Relaxed structures: Ba3Nb on amorphous HfSiO4

The learned potential PET-MAD made the oxide and the electrode by melting and quenching. DFT then relaxed the atoms toward forces of 0.1 eV/Å.

A periodic stack of oxide and electrode (Ba17Hf19Nb6O76Si19), relaxed in r2SCAN:
137
Lattice="10.5 0 0 0 10.5 0 0 0 25.129" pbc="T T T"
O 1.818 2.748 0.071
Si 8.793 8.611 0.23
O 8.331 10.168 0.44
O 1.821 10.282 0.523
O 4.168 1.407 0.706
Hf 7.748 3.903 0.808
O 5.757 7.193 0.819
Hf 0.34 4.205 0.884
O 2.943 7.438 1.296
O 7.281 1.904 1.432
Hf 2.149 1.454 1.572
O 8.674 7.779 1.567
Si 7.637 0.339 1.737
Hf 4.814 8.631 1.811
O 9.015 4.85 1.931
O 0.731 6.039 1.975
O 6.151 10.264 2.116
O 0.527 2.678 2.25
O 5.946 3.971 2.287
Hf 5.31 2.039 2.453
Si 1.918 6.985 2.518
O 1.173 8.453 2.723
O 3.44 9.891 2.698
O 3.365 2.389 2.918
O 8.632 0.199 3.015
Hf 9.245 6.641 3.122
O 1.254 0.508 3.286
O 4.838 7.436 3.415
Si 2.048 9.621 3.502
O 7.461 6.287 3.649
Hf 5.729 5.404 3.86
O 2.432 6.52 3.959
Hf 0.026 1.992 4.138
O 9.36 8.384 4.302
O 5.407 1.709 4.376
O 8.758 2.801 4.401
Si 8.802 9.891 4.452
O 3.935 4.573 4.698
O 10.184 5.628 4.762
O 1.38 3.17 4.97
O 2.362 9.145 5.002
Hf 3.465 2.62 5.064
O 9.906 0.301 5.235
O 6.57 4.145 5.168
Hf 3.924 7.736 5.293
O 7.393 9.789 5.277
Si 7.811 3.237 5.629
Hf 1.909 5.172 5.574
O 5.639 6.606 5.701
Hf 5.758 0.546 6.173
O 5.072 9.12 6.191
Si 9.571 5.553 6.293
Hf 6.97 7.971 6.39
O 3.927 1.354 6.526
O 7.243 2.017 6.526
O 8.729 4.196 6.629
O 2.914 6.636 6.589
O 8.659 6.844 6.679
Ba 0.427 8.632 6.779
O 0.484 5.594 7.105
Ba 5.132 4.681 7.397
Ba 2.559 1.69 8.729
Ba 8.299 1.237 8.846
Ba 1.886 5.761 9.519
Ba 5.328 9.012 9.53
Ba 8.107 5.859 9.836
Nb 10.282 3.336 11.277
Ba 5.081 2.712 12.203
Ba 0.945 10.344 12.295
Nb 8.41 2.184 12.386
Nb 10.409 5.709 12.537
Nb 1.716 3.907 12.871
Nb 8.243 4.655 13.231
Ba 3.805 6.828 13.205
Ba 7.947 8.729 13.349
Nb 10.196 3.004 14.032
Ba 2.767 2.156 15.872
Ba 0.223 6.255 15.891
Ba 7.481 1.652 15.981
Ba 6.42 5.129 16.564
O 0.727 4.368 17.97
O 8.907 5.843 18.203
O 6.376 2.873 18.318
O 3.337 3.466 18.324
Ba 4.155 8.809 18.332
O 8.893 3.164 18.544
Si 9.728 4.543 18.734
Ba 0.085 0.646 18.961
Si 2.019 4.126 18.994
Hf 4.623 2.001 19.159
O 7.925 9.22 19.166
Hf 7.753 7.273 19.312
O 5.703 0.159 19.387
Si 7.472 2.77 19.566
O 2.376 5.555 19.678
O 8.113 1.227 19.758
O 1.451 2.918 19.964
Si 7.169 10.401 20.011
O 10.243 4.792 20.243
O 2.402 8.145 20.484
O 7.852 4.026 20.573
O 6.167 7.102 20.587
O 6.092 2.377 20.68
O 9.182 7.131 20.713
Si 2.342 6.593 20.95
O 3.675 2.268 21.114
O 1.417 0.745 21.31
Si 2.038 2.245 21.335
Si 9.983 5.91 21.379
O 7.289 10.018 21.592
O 3.767 6.239 21.699
O 1.003 6.292 21.844
Si 5.36 6.399 21.795
O 4.653 9.34 21.841
Hf 2.718 9.732 21.87
O 6.042 4.938 22.082
Si 7.649 4.345 22.157
Hf 5.309 2.7 22.52
O 8.943 5.27 22.506
O 1.616 3.182 22.573
Hf 6.13 9.424 23.02
O 7.24 3.106 23.1
O 5.69 7.201 23.225
O 2.224 8.481 23.265
O 3.138 0.636 23.378
O 5.635 0.929 23.596
O 3.927 3.615 23.684
Si 2.321 3.716 23.952
O 7.603 8.102 24.29
Si 4.266 0.497 24.497
O 1.581 5.036 24.545
Si 6.546 6.838 24.629
O 7.134 5.372 24.702
O 10.216 8.431 24.681
O 4.73 9.472 24.876
O 9.378 3.424 25.003
Hf 1.633 8.482 25.067
